Relaxed surfaces of CaSrNi2H6 (Fm-3m)

Miller indices refer to the conventional cell with roughly a = 7.2 Å. A slab's termination, or an adsorbate's site, needn't be the most stable one. Unless it was free, the lattice is the bulk crystal's, which may come from another functional.

A (110) slab (5 Ca, 30 H, 10 Ni and 5 Sr atoms), relaxed in r2SCAN:
50
Lattice="5.0639 0 0 0 7.1615 0 0 0 28.0598" pbc="T T F"
H 3.639 1.69 7.909
H 3.639 5.471 7.909
Sr 5.058 3.581 8.667
Ca 4.97 0 8.916
H 2.448 0 9.028
Ni 2.604 1.771 9.126
H 2.526 3.581 9.054
Ni 2.604 5.39 9.126
H 1.322 1.805 10.16
H 1.322 5.357 10.16
H 3.869 1.809 10.304
H 3.869 5.353 10.304
H 0.03 0 11.484
Sr 2.542 0 11.528
Ni 0.013 1.813 11.478
H 0.054 3.581 11.452
Ca 2.561 3.581 11.474
Ni 0.013 5.348 11.478
H 1.255 1.803 12.743
H 1.255 5.359 12.743
H 3.792 1.796 12.793
H 3.792 5.365 12.793
H 2.5 0 14.03
Ca 5.056 0 14.03
Ni 2.547 1.798 14.03
Sr 0.003 3.581 14.03
H 2.521 3.581 14.03
Ni 2.547 5.363 14.03
H 1.255 1.803 15.317
H 3.792 1.796 15.267
H 1.255 5.359 15.317
H 3.792 5.365 15.267
Sr 2.542 0 16.532
H 0.03 0 16.576
Ni 0.013 1.813 16.582
H 0.054 3.581 16.607
Ca 2.561 3.581 16.586
Ni 0.013 5.348 16.582
H 3.869 1.809 17.756
H 3.869 5.353 17.756
H 1.322 1.805 17.9
H 1.322 5.357 17.9
Ni 2.604 1.771 18.934
Ni 2.604 5.39 18.934
H 2.448 0 19.032
H 2.526 3.581 19.005
Ca 4.97 0 19.143
Sr 5.058 3.581 19.392
H 3.639 1.69 20.151
H 3.639 5.471 20.151

A (110) slab (5 Ca, 30 H, 10 Ni and 5 Sr atoms), relaxed in r2SCAN with the first 20 atoms held:
50
Lattice="5.0639 0 0 0 7.1615 0 0 0 26.7938" pbc="T T F"
H 1.266 1.79 11.498
H 3.798 1.79 11.498
H 1.266 5.371 11.498
H 3.798 5.371 11.498
Ca 0 0 12.764
H 2.532 0 12.764
Ni 2.532 1.79 12.764
Sr 0 3.581 12.764
H 2.532 3.581 12.764
Ni 2.532 5.371 12.764
H 1.266 1.79 14.03
H 3.798 1.79 14.03
H 1.266 5.371 14.03
H 3.798 5.371 14.03
H 0 0 15.296
Sr 2.532 0 15.296
Ni 0 1.79 15.296
H 0 3.581 15.296
Ca 2.532 3.581 15.296
Ni 0 5.371 15.296
Sr 0 3.581 7.445
H 2.532 0 7.63
Ca 0 0 7.748
H 2.532 3.581 7.669
Ni 2.532 1.771 7.929
Ni 2.532 5.39 7.929
H 1.204 1.807 8.959
H 3.86 1.807 8.959
H 1.204 5.354 8.959
H 3.86 5.354 8.959
H 0 0 10.245
Ni 0 1.814 10.207
H 0 3.581 10.205
Ca 2.532 3.581 10.201
Ni 0 5.347 10.207
Sr 2.532 0 10.254
H 1.286 1.805 16.556
H 3.777 1.805 16.556
H 1.286 5.356 16.556
H 3.777 5.356 16.556
H 2.532 0 17.699
Ni 2.532 1.761 17.72
H 2.532 3.581 17.686
Ni 2.532 5.4 17.72
Ca 0 0 17.986
Sr 0 3.581 18.144
H 1.399 1.685 18.816
H 3.665 1.685 18.816
H 1.399 5.477 18.816
H 3.665 5.477 18.816

A (211) slab (8 Ca, 48 H, 16 Ni and 8 Sr atoms), relaxed in r2SCAN:
80
Lattice="5.0639 0 0 0 12.404 0 0 0 27.0946" pbc="T T F"
H 3.541 0.059 7.837
H 1.877 6.138 7.762
Sr 2.569 10.203 8.256
Ca 2.48 3.947 8.48
H 5.007 3.969 8.54
H 0.049 10.274 8.607
Ni 2.615 0.951 8.725
Ni 2.5 7.17 8.763
H 1.389 1.903 9.148
H 3.81 2.074 9.251
H 3.65 8.206 9.267
H 1.283 8.301 9.295
Ca 5.06 0.007 9.749
Sr 5.055 6.205 9.679
Ni 5.004 3.1 9.889
Ni 0.039 9.331 9.912
H 2.485 12.268 9.986
H 2.539 6.146 10.066
H 1.178 4.071 10.59
H 1.343 10.332 10.648
H 3.835 10.288 10.592
H 3.703 4.165 10.666
H 5.036 2.119 11.297
H 0.002 8.302 11.308
Sr 2.503 2.032 11.401
Ni 2.507 5.143 11.379
Ca 2.535 8.262 11.382
Ni 2.544 11.313 11.353
H 1.189 0.028 12.124
H 1.261 6.168 12.051
H 3.856 6.236 12.097
H 3.765 12.362 12.067
Ni 5.03 1.007 12.813
H 2.494 4.161 12.779
Ca 5.035 4.153 12.783
Ni 0.009 7.214 12.777
Sr 0.003 10.336 12.809
H 2.539 10.356 12.785
H 3.809 2.026 13.522
H 1.222 8.226 13.514
H 1.277 2.109 13.573
H 3.754 8.313 13.58
Ni 2.498 3.127 14.282
H 0.007 6.183 14.309
Sr 2.535 6.202 14.285
Ni 2.541 9.325 14.318
Ca 2.503 12.386 14.311
H 5.026 12.377 14.315
H 3.721 4.106 14.97
H 1.233 4.177 15.028
H 1.324 10.302 14.998
H 3.793 10.371 15.043
Sr 5.035 2.103 15.694
Ni 0.012 5.226 15.742
Ca 0.003 8.277 15.713
Ni 5.039 11.396 15.716
H 2.504 2.016 15.798
H 2.534 8.237 15.787
H 3.875 6.207 16.446
H 1.171 12.374 16.429
H 3.71 0.064 16.504
H 1.303 6.251 16.502
H 0.008 10.392 17.029
H 5.017 4.271 17.108
Ni 2.472 1.035 17.206
Ni 2.571 7.208 17.182
Ca 2.528 4.128 17.346
Sr 2.523 10.334 17.416
H 1.278 2.06 17.843
H 3.815 8.237 17.8
H 1.118 8.333 17.827
H 3.921 2.232 17.947
Ni 5.032 9.369 18.332
Ni 0.083 3.184 18.37
H 2.581 6.265 18.488
H 2.475 0.166 18.555
Ca 5.012 0.188 18.615
Sr 0.037 6.336 18.839
H 1.009 4.075 19.258
H 4.409 10.401 19.333

A (331) slab (7 Ca, 42 H, 14 Ni and 7 Sr atoms), relaxed in r2SCAN with the first 25 atoms held:
70
Lattice="5.0639 0 0 2.532 11.0366 0 0 0 26.4899" pbc="T T F"
H 1.266 2.614 11.397
H 3.798 2.614 11.397
H 2.532 8.132 11.397
Ca 5.064 8.132 11.397
Ni 2.532 6.39 11.807
H 2.532 4.647 12.218
Sr 5.064 4.647 12.218
H 3.798 10.165 12.218
H 6.33 10.165 12.218
Ni 2.532 2.904 12.629
H 2.532 1.162 13.04
Ca 5.064 1.162 13.04
H 3.798 6.68 13.04
H 6.33 6.68 13.04
Ni 5.064 10.456 13.45
H 1.266 3.195 13.861
H 3.798 3.195 13.861
Sr 2.532 8.713 13.861
H 5.064 8.713 13.861
Ni 5.064 6.97 14.272
Ca 2.532 5.228 14.683
H 5.064 5.228 14.683
H 3.798 10.746 14.683
H 6.33 10.746 14.683
Ni 5.064 3.485 15.093
H 5.064 10.721 7.521
Ca 5.064 0.077 8.143
Ni 2.532 1.139 8.21
H 3.919 5.502 8.358
H 6.209 5.502 8.358
Sr 2.532 7.521 8.695
Ni 5.064 9.558 8.718
H 1.281 2.017 8.896
H 3.783 2.017 8.896
H 5.064 7.969 8.87
Ni 5.064 5.713 9.421
Ca 2.532 4.012 9.54
H 5.064 3.966 9.832
H 3.729 9.648 9.784
H 6.399 9.648 9.784
Ni 5.064 2.326 10.151
H 3.84 6.084 10.533
H 6.288 6.084 10.533
H 5.064 0.658 10.601
Sr 2.532 0.601 10.701
Ni 2.532 9.862 10.985
Sr 2.532 1.727 15.487
H 5.064 1.803 15.526
H 3.804 7.24 15.484
H 6.324 7.24 15.484
Ni 2.532 10.998 15.931
H 1.304 3.797 16.331
H 3.759 3.797 16.331
H 2.532 9.279 16.292
Ca 5.064 9.257 16.345
Ni 2.532 7.555 16.697
H 2.532 5.857 16.994
H 1.202 0.227 17.118
H 3.862 0.227 17.118
Sr 5.064 5.852 17.388
Ni 2.532 4.038 17.48
H 3.719 7.892 17.764
H 6.409 7.892 17.764
H 2.532 2.072 17.964
Ca 5.064 2.353 18.013
Ni 2.532 0.477 18.138
H 1.379 4.186 18.557
H 3.685 4.186 18.557
Sr 2.532 9.766 18.845
H 5.064 10.152 18.907

A (221) slab (9 Ca, 54 H, 18 Ni and 9 Sr atoms), relaxed in r2SCAN:
90
Lattice="5.0639 0 0 0 15.1918 0 0 0 26.1422" pbc="T T F"
H 1.228 9.079 7.861
H 4.789 10.769 7.889
H 1.313 1.296 7.953
Sr 0.014 3.413 8.246
Ca 2.48 11.049 8.301
Ni 0.003 12.274 8.311
H 2.569 3.164 8.407
H 1.279 13.162 8.808
Ni 0.095 9.454 8.933
H 3.757 13.129 8.897
Ni 2.43 1.714 9.027
H 1.193 5.433 9.07
H 3.894 5.455 9.103
Sr 2.533 7.533 9.24
H 0.002 7.9 9.418
Ca 0.016 15.132 9.365
H 2.547 0.109 9.468
H 3.725 2.047 9.993
H 3.877 9.725 9.959
Ni 2.528 13.534 10.037
Ni 0.018 5.826 10.119
H 1.355 9.768 10.145
H 1.184 2.136 10.178
H 5.044 4.127 10.731
Ca 2.539 4.219 10.674
H 2.546 11.789 10.717
Sr 0.001 11.828 10.806
H 1.234 6.332 11.212
H 1.316 13.945 11.207
Ni 0.016 2.53 11.312
H 3.82 6.351 11.259
Ni 2.543 10.122 11.27
H 3.826 13.972 11.279
Ca 0.021 8.435 11.803
H 2.576 8.426 11.781
Sr 2.536 0.847 11.893
H 5.054 0.856 11.853
Ni 2.546 6.777 12.422
H 3.757 10.485 12.443
Ni 0.011 14.382 12.439
H 3.854 2.914 12.48
H 1.304 2.946 12.573
H 1.237 10.538 12.552
Sr 0.016 5.064 13.071
H 2.56 5.064 13.071
Ca 2.535 12.66 13.071
H 5.047 12.66 13.071
H 1.304 7.181 13.569
H 1.237 14.782 13.59
Ni 2.546 3.351 13.72
H 3.854 7.214 13.662
Ni 0.011 10.938 13.703
H 3.757 14.834 13.699
Sr 2.536 9.281 14.249
Ca 0.021 1.693 14.339
H 5.054 9.272 14.29
H 2.576 1.702 14.361
Ni 0.016 7.597 14.83
Ni 2.543 0.006 14.872
H 1.234 3.796 14.931
H 3.82 3.777 14.884
H 3.826 11.347 14.863
H 1.316 11.375 14.935
Sr 0.001 13.491 15.336
H 5.044 6.001 15.411
H 2.546 13.531 15.425
Ca 2.539 5.909 15.468
H 1.355 0.36 15.997
Ni 0.018 4.302 16.023
H 1.184 7.991 15.964
H 3.725 8.081 16.149
Ni 2.528 11.785 16.105
H 3.877 0.402 16.183
H 0.002 2.227 16.724
H 2.547 10.019 16.674
Ca 0.016 10.188 16.778
Sr 2.533 2.595 16.902
H 3.894 4.673 17.039
H 1.193 4.695 17.073
Ni 2.43 8.414 17.115
Ni 0.095 0.673 17.21
H 3.757 12.191 17.246
H 1.279 12.157 17.334
H 2.569 6.964 17.735
Ni 0.003 13.045 17.832
Ca 2.48 14.271 17.841
Sr 0.014 6.715 17.896
H 1.313 8.831 18.19
H 1.228 1.049 18.281
H 4.789 14.551 18.253
